Relaxed crystal structures

Ti4InN (P63/mmc), relaxed in r2SCAN:
{"group": "P6_3/mmc", "cell": {"a": 3.012, "c": 24.081}, "sites": [["In", "2c", "1/3", "2/3", 0.25], ["Ti", "4e", 0, 0, 0.1476], ["Ti", "4f", "1/3", "2/3", 0.0477], ["N", "2a", 0, 0, 0]]}
